Relaxed surfaces of V8B18Li7NaF2 (P3m1)

Miller indices refer to the conventional cell with roughly a = 3.0 Å, c = 46.2 Å. A slab's termination, or an adsorbate's site, needn't be the most stable one. Unless it was free, the lattice is the bulk crystal's, which may come from another functional.

A (10-17) slab (90 B, 10 F, 35 Li, 5 Na and 40 V atoms), relaxed in r2SCAN with the first 69 atoms held:
180
Lattice="2.9815 0 0 1.4908 49.4658 0 0 0 26.6355" pbc="T T F"
B 2.982 3.108 11.115
F 1.491 24.284 11.105
V 2.982 7.925 11.156
B 2.982 46.018 11.315
V 1.491 1.386 11.363
B 1.491 6.231 11.416
Li 2.982 22.941 11.503
B 1.491 39.461 11.515
V 1.491 44.302 11.566
B 1.491 49.137 11.615
B 2.982 32.896 11.712
V 2.982 37.748 11.767
B 2.982 42.583 11.816
F 1.491 21.553 11.882
Li 1.491 31.125 11.941
B 1.491 36.024 12.015
B 2.982 5.917 12.217
Li 2.982 10.814 12.29
Li 2.982 20.199 12.276
B 2.982 48.823 12.416
V 1.491 4.193 12.465
B 1.491 9.044 12.52
Li 1.491 13.753 12.519
Li 1.491 27.827 12.496
B 1.491 42.269 12.617
B 2.982 2.479 12.717
V 1.491 47.104 12.666
Na 2.982 16.777 12.781
B 2.982 35.709 12.816
V 2.982 40.554 12.868
B 2.982 45.389 12.917
Li 1.491 24.741 13.134
V 1.491 34.016 13.076
B 1.491 38.832 13.117
B 2.982 8.73 13.321
B 2.982 32.267 13.314
B 1.491 2.165 13.518
F 2.982 23.34 13.509
V 1.491 6.981 13.56
B 1.491 45.074 13.718
V 2.982 0.443 13.767
B 2.982 5.288 13.819
Li 1.491 21.998 13.906
B 2.982 38.518 13.919
V 2.982 43.359 13.97
B 2.982 48.194 14.018
B 1.491 31.952 14.115
V 1.491 36.804 14.171
B 1.491 41.64 14.22
F 2.982 20.609 14.286
Li 2.982 30.181 14.345
B 2.982 35.08 14.418
B 1.491 4.973 14.621
Li 1.491 9.871 14.694
Li 1.491 19.256 14.679
B 1.491 47.879 14.819
V 2.982 3.249 14.868
B 2.982 8.101 14.924
Li 2.982 12.809 14.923
Li 2.982 26.884 14.9
B 2.982 41.326 15.021
B 1.491 1.536 15.121
V 2.982 46.16 15.069
Na 1.491 15.833 15.185
B 1.491 34.765 15.22
V 1.491 39.61 15.272
B 1.491 44.445 15.321
V 2.982 33.072 15.479
B 2.982 37.889 15.521
Na 2.982 15.365 4.874
Li 2.982 18.078 6.864
Li 2.982 12.497 7.389
B 2.982 7.64 7.482
Li 1.491 15.449 7.644
B 1.491 1.136 7.668
Li 1.491 29.463 7.709
V 1.491 6.083 7.806
B 1.491 10.82 7.848
B 2.982 4.408 7.909
B 1.491 44.064 7.87
V 1.491 49.043 7.999
B 2.982 37.581 8.078
B 2.982 47.359 8.105
V 2.982 42.505 8.201
B 2.982 10.466 8.292
B 1.491 40.821 8.307
Li 1.491 26.421 8.447
V 1.491 36.017 8.384
B 1.491 3.932 8.489
B 2.982 34.411 8.57
V 1.491 8.759 8.73
B 1.491 46.875 8.683
V 2.982 2.299 8.931
F 2.982 25.151 8.861
B 2.982 40.336 8.881
B 2.982 7.116 9.071
V 2.982 45.229 9.127
Li 1.491 23.809 9.237
B 1.491 33.926 9.231
B 1.491 0.605 9.263
V 1.491 38.708 9.348
Li 2.982 32.169 9.46
B 1.491 43.532 9.465
F 2.982 22.449 9.603
B 2.982 37.015 9.669
B 1.491 6.805 9.847
Na 1.491 17.876 9.822
Li 1.491 21.213 9.792
Li 1.491 11.756 9.911
B 2.982 0.267 10.043
B 2.982 9.938 10.05
V 2.982 5.104 10.105
Li 2.982 14.669 10.095
Li 2.982 28.753 10.106
B 2.982 43.191 10.245
B 1.491 3.409 10.257
V 2.982 48.04 10.304
B 1.491 36.664 10.447
V 1.491 41.497 10.509
B 1.491 46.331 10.454
V 2.982 34.969 10.721
B 2.982 39.793 10.662
Li 2.982 25.644 10.759
B 1.491 9.659 10.879
B 1.491 33.225 10.862
Li 2.982 23.784 15.456
B 1.491 7.77 15.773
F 1.491 22.531 15.769
B 1.491 31.34 15.755
V 2.982 6.027 15.912
B 2.982 1.203 15.973
V 2.982 48.965 16.127
B 1.491 4.332 16.189
B 2.982 44.131 16.181
Li 2.982 21.075 16.265
V 1.491 42.422 16.331
B 1.491 37.588 16.378
B 1.491 47.271 16.39
F 1.491 19.745 16.506
V 2.982 35.894 16.531
B 2.982 31.07 16.584
B 2.982 40.73 16.592
Li 1.491 29.26 16.731
B 1.491 34.196 16.789
B 2.982 3.98 16.966
Li 2.982 8.777 17.155
Li 2.982 18.51 17.2
B 2.982 46.931 17.17
V 1.491 2.286 17.288
Li 1.491 11.859 17.348
B 1.491 7.066 17.407
Li 1.491 26.093 17.39
B 1.491 40.392 17.372
V 1.491 45.234 17.509
B 2.982 33.882 17.565
V 2.982 38.699 17.704
B 2.982 0.66 17.754
Li 1.491 22.884 17.769
V 1.491 32.241 17.9
F 2.982 21.831 18.028
B 2.982 43.587 17.952
B 2.982 6.578 18.067
B 1.491 37.066 18.147
Na 2.982 14.804 18.163
B 1.491 0.175 18.329
V 1.491 4.975 18.253
B 2.982 30.577 18.358
V 1.491 47.957 18.435
B 1.491 43.103 18.53
B 2.982 3.412 18.556
V 2.982 41.42 18.637
Li 1.491 20.204 18.686
B 2.982 36.588 18.726
F 2.982 19.228 18.805
B 1.491 30.189 18.796
V 1.491 34.916 18.832
B 2.982 46.398 18.766
B 1.491 39.861 18.967
Li 2.982 28.556 19.188
B 2.982 33.361 19.155

A (10-15) slab (90 B, 10 F, 35 Li, 5 Na and 40 V atoms), relaxed in r2SCAN with the first 67 atoms held:
180
Lattice="2.9815 0 0 1.4908 47.8211 0 0 0 27.3369" pbc="T T F"
B 1.491 10.471 11.527
B 2.982 1.054 11.568
B 1.491 4.191 11.554
B 2.982 33.191 11.64
B 2.982 39.471 11.613
B 1.491 42.607 11.598
Li 2.982 21.08 11.82
V 2.982 8.755 11.939
V 1.491 37.791 12.036
V 2.982 47.19 11.989
Li 1.491 25.685 12.217
B 2.982 3.959 12.382
B 1.491 7.096 12.368
B 2.982 42.375 12.427
B 1.491 45.509 12.412
B 1.491 32.958 12.468
B 2.982 36.101 12.456
Li 1.491 14.691 12.71
Na 2.982 17.726 12.667
F 2.982 24.329 12.73
V 1.491 2.271 12.803
Li 2.982 11.744 12.777
V 1.491 40.694 12.849
Li 2.982 31.219 12.875
B 2.982 0.589 13.225
B 2.982 6.864 13.197
B 1.491 10.006 13.184
B 2.982 45.277 13.241
Li 1.491 23.033 13.261
B 1.491 35.868 13.284
B 2.982 39.006 13.27
V 1.491 5.173 13.617
V 2.982 34.21 13.713
V 1.491 43.595 13.663
F 2.982 21.69 13.778
Li 2.982 27.994 13.758
B 2.982 3.494 14.04
B 2.982 9.774 14.013
B 1.491 0.357 14.054
B 1.491 32.494 14.126
B 1.491 38.774 14.099
B 2.982 41.91 14.085
Li 1.491 20.383 14.306
V 1.491 8.058 14.426
V 2.982 37.094 14.522
V 1.491 46.493 14.476
Li 2.982 24.988 14.703
B 1.491 3.262 14.869
B 2.982 6.399 14.854
B 1.491 35.404 14.942
B 1.491 41.678 14.913
B 2.982 44.812 14.898
B 2.982 32.261 14.955
Li 2.982 13.993 15.196
Na 1.491 17.028 15.153
F 1.491 23.632 15.217
V 2.982 1.574 15.289
Li 1.491 11.047 15.264
V 2.982 39.996 15.336
Li 1.491 30.522 15.361
B 1.491 6.167 15.683
B 2.982 9.309 15.67
Li 2.982 22.336 15.747
B 1.491 44.58 15.727
B 2.982 47.713 15.712
B 2.982 35.171 15.77
B 1.491 38.309 15.756
Na 2.982 19.028 6.493
Li 1.491 15.959 7.428
B 2.982 5.264 7.477
B 1.491 46.78 7.624
B 2.982 37.368 7.684
Li 2.982 12.955 7.819
Li 2.982 32.759 7.925
V 1.491 3.757 7.958
F 2.982 25.427 8.126
V 1.491 41.971 8.077
B 2.982 46.584 8.117
B 2.982 2.087 8.25
B 1.491 37.17 8.175
B 2.982 8.182 8.299
Li 1.491 24.465 8.335
B 2.982 40.43 8.301
B 1.491 11.326 8.39
V 1.491 6.571 8.671
Li 2.982 29.572 8.727
V 1.491 45.019 8.84
B 1.491 1.72 8.941
B 2.982 11.017 8.861
V 2.982 35.596 8.901
B 1.491 40.09 9.023
B 2.982 43.314 9.002
B 2.982 4.92 9.117
F 2.982 22.893 9.102
B 1.491 33.961 9.182
Li 1.491 21.842 9.341
V 1.491 9.35 9.44
V 2.982 0.114 9.503
Na 1.491 18.43 9.621
V 2.982 38.489 9.574
Li 2.982 26.243 9.682
B 1.491 4.652 9.929
B 2.982 7.737 9.909
B 1.491 43.083 9.907
B 2.982 46.218 9.897
B 2.982 33.668 9.953
B 1.491 36.812 9.956
Li 2.982 15.321 10.056
Li 1.491 12.434 10.35
V 2.982 2.983 10.362
Li 1.491 31.96 10.371
V 2.982 41.393 10.387
F 1.491 25.038 10.457
B 1.491 1.305 10.71
B 1.491 7.53 10.733
B 2.982 10.659 10.66
B 1.491 45.984 10.747
Li 2.982 23.725 10.81
B 2.982 36.571 10.801
B 1.491 39.711 10.771
V 2.982 5.863 11.166
V 1.491 34.903 11.248
V 2.982 44.289 11.196
Li 1.491 28.77 11.27
F 1.491 22.262 11.413
V 2.982 4.47 16.066
V 2.982 42.909 16.131
F 1.491 20.949 16.178
V 1.491 33.537 16.17
Li 1.491 27.362 16.25
B 1.491 2.81 16.499
B 1.491 9.06 16.549
B 2.982 31.792 16.604
B 2.982 38.08 16.6
B 1.491 41.22 16.573
B 1.491 47.497 16.583
Li 2.982 19.725 16.705
V 2.982 7.33 16.863
V 2.982 45.807 16.938
V 1.491 36.408 16.981
B 2.982 2.579 17.325
B 1.491 5.664 17.308
Li 1.491 24.261 17.325
B 2.982 40.993 17.421
B 1.491 44.121 17.42
F 2.982 22.949 17.51
B 1.491 31.617 17.453
B 2.982 34.722 17.451
Li 1.491 13.218 17.656
V 1.491 0.94 17.785
Li 2.982 10.188 17.823
V 1.491 39.305 17.789
Li 2.982 29.878 17.931
B 2.982 5.382 18.122
Li 1.491 21.762 18.073
B 1.491 8.514 18.241
Na 2.982 16.244 18.282
B 2.982 37.706 18.344
B 2.982 43.891 18.324
B 1.491 34.503 18.351
B 1.491 47.173 18.375
F 2.982 20.375 18.537
V 2.982 32.815 18.512
V 1.491 42.185 18.486
V 1.491 3.726 18.555
Li 2.982 26.77 18.756
B 2.982 2.125 18.937
B 2.982 8.095 18.949
B 2.982 46.76 19.032
Li 1.491 19.305 19.111
B 1.491 37.373 19.071
B 2.982 40.629 19.203
V 1.491 45.237 19.241
V 1.491 6.522 19.296
B 1.491 31.323 19.332
V 2.982 35.828 19.288
B 1.491 40.408 19.687
B 2.982 4.993 19.762
B 2.982 31.162 19.829
Li 2.982 24.374 20.374
